Relaxed structures: HfZr3Cu2

In HfZr3Cu2, every Cu atom was replaced by Ni, Zn or Pt. Each began in the structure of HfZr3Cu2, and the atoms and the lattice relaxed within its symmetry.

HfZr3Cu2 (P4mm), relaxed in AM05 (VASP):
{"group": "P4mm", "cell": {"a": 3.176, "c": 11.035}, "sites": [["Cu", "1a", 0, 0, 0.6606], ["Cu", "1b", 0.5, 0.5, 0.1529], ["Hf", "1a", 0, 0, 0.0064], ["Zr", "1a", 0, 0, 0.3128], ["Zr", "1b", 0.5, 0.5, 0.5065], ["Zr", "1b", 0.5, 0.5, 0.8172]]}

HfZr3Cu2 (P4mm), relaxed in r2SCAN+rVV10 (our DFT code):
{"group": "P4mm", "cell": {"a": 3.191, "c": 11.148}, "sites": [["Cu", "1a", 0, 0, 0.6605], ["Cu", "1b", 0.5, 0.5, 0.1522], ["Hf", "1a", 0, 0, 0.0067], ["Zr", "1a", 0, 0, 0.3128], ["Zr", "1b", 0.5, 0.5, 0.5066], ["Zr", "1b", 0.5, 0.5, 0.8176]]}

HfZr3Cu2 (P4mm), relaxed in mBEEF (VASP):
{"group": "P4mm", "cell": {"a": 3.189, "c": 11.108}, "sites": [["Cu", "1a", 0, 0, 0.6605], ["Cu", "1b", 0.5, 0.5, 0.1541], ["Hf", "1a", 0, 0, 0.006], ["Zr", "1a", 0, 0, 0.3123], ["Zr", "1b", 0.5, 0.5, 0.5053], ["Zr", "1b", 0.5, 0.5, 0.8182]]}

HfZr3Cu2 (P4mm), relaxed in LDA (SIESTA):
{"group": "P4mm", "cell": {"a": 3.135, "c": 10.93}, "sites": [["Cu", "1a", 0, 0, 0.6615], ["Cu", "1b", 0.5, 0.5, 0.1516], ["Hf", "1a", 0, 0, 0.0069], ["Zr", "1a", 0, 0, 0.3117], ["Zr", "1b", 0.5, 0.5, 0.5075], ["Zr", "1b", 0.5, 0.5, 0.8172]]}

HfZr3Ni2 (P4mm), relaxed in PBEsol (our DFT code):
{"group": "P4mm", "cell": {"a": 3.184, "c": 10.526}, "sites": [["Hf", "1a", 0, 0, 0.01], ["Ni", "1a", 0, 0, 0.6591], ["Ni", "1b", 0.5, 0.5, 0.1546], ["Zr", "1a", 0, 0, 0.3096], ["Zr", "1b", 0.5, 0.5, 0.5099], ["Zr", "1b", 0.5, 0.5, 0.8131]]}

HfZr3Ni2 (P4mm), relaxed in AM05 (VASP):
{"group": "P4mm", "cell": {"a": 3.183, "c": 10.525}, "sites": [["Hf", "1a", 0, 0, 0.0102], ["Ni", "1a", 0, 0, 0.6595], ["Ni", "1b", 0.5, 0.5, 0.1535], ["Zr", "1a", 0, 0, 0.3095], ["Zr", "1b", 0.5, 0.5, 0.5101], ["Zr", "1b", 0.5, 0.5, 0.8136]]}

HfZr3Ni2 (P4mm), relaxed in r2SCAN+rVV10 (our DFT code):
{"group": "P4mm", "cell": {"a": 3.202, "c": 10.608}, "sites": [["Hf", "1a", 0, 0, 0.0102], ["Ni", "1a", 0, 0, 0.6594], ["Ni", "1b", 0.5, 0.5, 0.1538], ["Zr", "1a", 0, 0, 0.3094], ["Zr", "1b", 0.5, 0.5, 0.51], ["Zr", "1b", 0.5, 0.5, 0.8136]]}

HfZr3Ni2 (P4mm), relaxed in mBEEF (VASP):
{"group": "P4mm", "cell": {"a": 3.192, "c": 10.629}, "sites": [["Hf", "1a", 0, 0, 0.01], ["Ni", "1a", 0, 0, 0.6616], ["Ni", "1b", 0.5, 0.5, 0.15], ["Zr", "1a", 0, 0, 0.3086], ["Zr", "1b", 0.5, 0.5, 0.5109], ["Zr", "1b", 0.5, 0.5, 0.8153]]}

HfZr3Ni2 (P4mm), relaxed in HSE06 (our DFT code):
{"group": "P4mm", "cell": {"a": 3.214, "c": 10.649}, "sites": [["Hf", "1a", 0, 0, 0.009], ["Ni", "1a", 0, 0, 0.6581], ["Ni", "1b", 0.5, 0.5, 0.1561], ["Zr", "1a", 0, 0, 0.311], ["Zr", "1b", 0.5, 0.5, 0.5086], ["Zr", "1b", 0.5, 0.5, 0.8135]]}

HfZr3Ni2 (P4mm), relaxed in LDA (SIESTA):
{"group": "P4mm", "cell": {"a": 3.142, "c": 10.468}, "sites": [["Hf", "1a", 0, 0, 0.0106], ["Ni", "1a", 0, 0, 0.6603], ["Ni", "1b", 0.5, 0.5, 0.1511], ["Zr", "1a", 0, 0, 0.309], ["Zr", "1b", 0.5, 0.5, 0.5113], ["Zr", "1b", 0.5, 0.5, 0.8141]]}

HfZr3Zn2 (P4mm), relaxed in PBEsol (our DFT code):
{"group": "P4mm", "cell": {"a": 3.225, "c": 11.269}, "sites": [["Hf", "1a", 0, 0, 0.003], ["Zn", "1a", 0, 0, 0.6605], ["Zn", "1b", 0.5, 0.5, 0.1564], ["Zr", "1a", 0, 0, 0.3138], ["Zr", "1b", 0.5, 0.5, 0.5034], ["Zr", "1b", 0.5, 0.5, 0.8193]]}

HfZr3Zn2 (P4mm), relaxed in AM05 (VASP):
{"group": "P4mm", "cell": {"a": 3.227, "c": 11.27}, "sites": [["Hf", "1a", 0, 0, 0.0031], ["Zn", "1a", 0, 0, 0.6607], ["Zn", "1b", 0.5, 0.5, 0.1559], ["Zr", "1a", 0, 0, 0.3137], ["Zr", "1b", 0.5, 0.5, 0.5033], ["Zr", "1b", 0.5, 0.5, 0.8197]]}

HfZr3Zn2 (P4mm), relaxed in r2SCAN+rVV10 (our DFT code):
{"group": "P4mm", "cell": {"a": 3.26, "c": 11.273}, "sites": [["Hf", "1a", 0, 0, 0.0035], ["Zn", "1a", 0, 0, 0.6607], ["Zn", "1b", 0.5, 0.5, 0.1555], ["Zr", "1a", 0, 0, 0.3137], ["Zr", "1b", 0.5, 0.5, 0.5035], ["Zr", "1b", 0.5, 0.5, 0.8194]]}

HfZr3Zn2 (P4mm), relaxed in mBEEF (VASP):
{"group": "P4mm", "cell": {"a": 3.281, "c": 11.154}, "sites": [["Hf", "1a", 0, 0, 0.003], ["Zn", "1a", 0, 0, 0.6579], ["Zn", "1b", 0.5, 0.5, 0.1575], ["Zr", "1a", 0, 0, 0.315], ["Zr", "1b", 0.5, 0.5, 0.5018], ["Zr", "1b", 0.5, 0.5, 0.8211]]}

HfZr3Zn2 (P4mm), relaxed in LDA (SIESTA):
{"group": "P4mm", "cell": {"a": 3.163, "c": 11.241}, "sites": [["Hf", "1a", 0, 0, 0.0036], ["Zn", "1a", 0, 0, 0.6613], ["Zn", "1b", 0.5, 0.5, 0.1548], ["Zr", "1a", 0, 0, 0.3124], ["Zr", "1b", 0.5, 0.5, 0.5041], ["Zr", "1b", 0.5, 0.5, 0.8202]]}

HfZr3Pt2 (P4mm), relaxed in PBEsol (our DFT code):
{"group": "P4mm", "cell": {"a": 3.334, "c": 10.382}, "sites": [["Hf", "1a", 0, 0, 0.004], ["Pt", "1a", 0, 0, 0.6592], ["Pt", "1b", 0.5, 0.5, 0.1565], ["Zr", "1a", 0, 0, 0.315], ["Zr", "1b", 0.5, 0.5, 0.5039], ["Zr", "1b", 0.5, 0.5, 0.8178]]}

HfZr3Pt2 (P4mm), relaxed in AM05 (VASP):
{"group": "P4mm", "cell": {"a": 3.33, "c": 10.368}, "sites": [["Hf", "1a", 0, 0, 0.0043], ["Pt", "1a", 0, 0, 0.6596], ["Pt", "1b", 0.5, 0.5, 0.1554], ["Zr", "1a", 0, 0, 0.3147], ["Zr", "1b", 0.5, 0.5, 0.5042], ["Zr", "1b", 0.5, 0.5, 0.8181]]}

HfZr3Pt2 (P4mm), relaxed in r2SCAN+rVV10 (our DFT code):
{"group": "P4mm", "cell": {"a": 3.346, "c": 10.478}, "sites": [["Hf", "1a", 0, 0, 0.0043], ["Pt", "1a", 0, 0, 0.6595], ["Pt", "1b", 0.5, 0.5, 0.1554], ["Zr", "1a", 0, 0, 0.3148], ["Zr", "1b", 0.5, 0.5, 0.5041], ["Zr", "1b", 0.5, 0.5, 0.8183]]}

HfZr3Pt2 (P4mm), relaxed in mBEEF (VASP):
{"group": "P4mm", "cell": {"a": 3.324, "c": 10.518}, "sites": [["Hf", "1a", 0, 0, 0.0051], ["Pt", "1a", 0, 0, 0.6604], ["Pt", "1b", 0.5, 0.5, 0.1532], ["Zr", "1a", 0, 0, 0.3133], ["Zr", "1b", 0.5, 0.5, 0.5055], ["Zr", "1b", 0.5, 0.5, 0.8189]]}

HfZr3Pt2 (P4mm), relaxed in HSE06 (our DFT code):
{"group": "P4mm", "cell": {"a": 3.337, "c": 10.633}, "sites": [["Hf", "1a", 0, 0, 0.004], ["Pt", "1a", 0, 0, 0.6585], ["Pt", "1b", 0.5, 0.5, 0.1571], ["Zr", "1a", 0, 0, 0.3155], ["Zr", "1b", 0.5, 0.5, 0.5035], ["Zr", "1b", 0.5, 0.5, 0.8178]]}

HfZr3Zn2 (P4mm), held on the lattice of HfZr3Cu2, relaxed in r2SCAN (our DFT code):
{"group": "P4mm", "cell": {"a": 3.201, "c": 11.191}, "sites": [["Hf", "1a", 0, 0, 0.0037], ["Zn", "1a", 0, 0, 0.6606], ["Zn", "1b", 0.5, 0.5, 0.156], ["Zr", "1a", 0, 0, 0.3135], ["Zr", "1b", 0.5, 0.5, 0.5037], ["Zr", "1b", 0.5, 0.5, 0.8189]]}

HfZr3Zn2 (P4mm), held on the lattice of HfZr3Cu2, relaxed in PBEsol (our DFT code):
{"group": "P4mm", "cell": {"a": 3.176, "c": 11.032}, "sites": [["Hf", "1a", 0, 0, 0.0035], ["Zn", "1a", 0, 0, 0.6605], ["Zn", "1b", 0.5, 0.5, 0.1565], ["Zr", "1a", 0, 0, 0.3134], ["Zr", "1b", 0.5, 0.5, 0.504], ["Zr", "1b", 0.5, 0.5, 0.8185]]}

HfZr3Zn2 (P4mm), held on the lattice of HfZr3Cu2, relaxed in AM05 (VASP):
{"group": "P4mm", "cell": {"a": 3.176, "c": 11.034}, "sites": [["Hf", "1a", 0, 0, 0.0036], ["Zn", "1a", 0, 0, 0.6606], ["Zn", "1b", 0.5, 0.5, 0.1561], ["Zr", "1a", 0, 0, 0.3133], ["Zr", "1b", 0.5, 0.5, 0.5039], ["Zr", "1b", 0.5, 0.5, 0.8189]]}

HfZr3Zn2 (P4mm), held on the lattice of HfZr3Cu2, relaxed in r2SCAN+rVV10 (our DFT code):
{"group": "P4mm", "cell": {"a": 3.191, "c": 11.148}, "sites": [["Hf", "1a", 0, 0, 0.0039], ["Zn", "1a", 0, 0, 0.6607], ["Zn", "1b", 0.5, 0.5, 0.1557], ["Zr", "1a", 0, 0, 0.3133], ["Zr", "1b", 0.5, 0.5, 0.5039], ["Zr", "1b", 0.5, 0.5, 0.8189]]}

HfZr3Zn2 (P4mm), held on the lattice of HfZr3Cu2, relaxed in mBEEF (VASP):
{"group": "P4mm", "cell": {"a": 3.19, "c": 11.104}, "sites": [["Hf", "1a", 0, 0, 0.0043], ["Zn", "1a", 0, 0, 0.6587], ["Zn", "1b", 0.5, 0.5, 0.1524], ["Zr", "1a", 0, 0, 0.3146], ["Zr", "1b", 0.5, 0.5, 0.5043], ["Zr", "1b", 0.5, 0.5, 0.8221]]}

HfZr3Zn2 (P4mm), held on the lattice of HfZr3Cu2, relaxed in HSE06 (our DFT code):
{"group": "P4mm", "cell": {"a": 3.21, "c": 11.282}, "sites": [["Hf", "1a", 0, 0, 0.0025], ["Zn", "1a", 0, 0, 0.6598], ["Zn", "1b", 0.5, 0.5, 0.1577], ["Zr", "1a", 0, 0, 0.315], ["Zr", "1b", 0.5, 0.5, 0.5023], ["Zr", "1b", 0.5, 0.5, 0.8191]]}

HfZr3Zn2 (P4mm), held on the lattice of HfZr3Cu2, relaxed in LDA (SIESTA):
{"group": "P4mm", "cell": {"a": 3.135, "c": 10.93}, "sites": [["Hf", "1a", 0, 0, 0.0042], ["Zn", "1a", 0, 0, 0.6609], ["Zn", "1b", 0.5, 0.5, 0.1553], ["Zr", "1a", 0, 0, 0.3125], ["Zr", "1b", 0.5, 0.5, 0.5043], ["Zr", "1b", 0.5, 0.5, 0.8192]]}
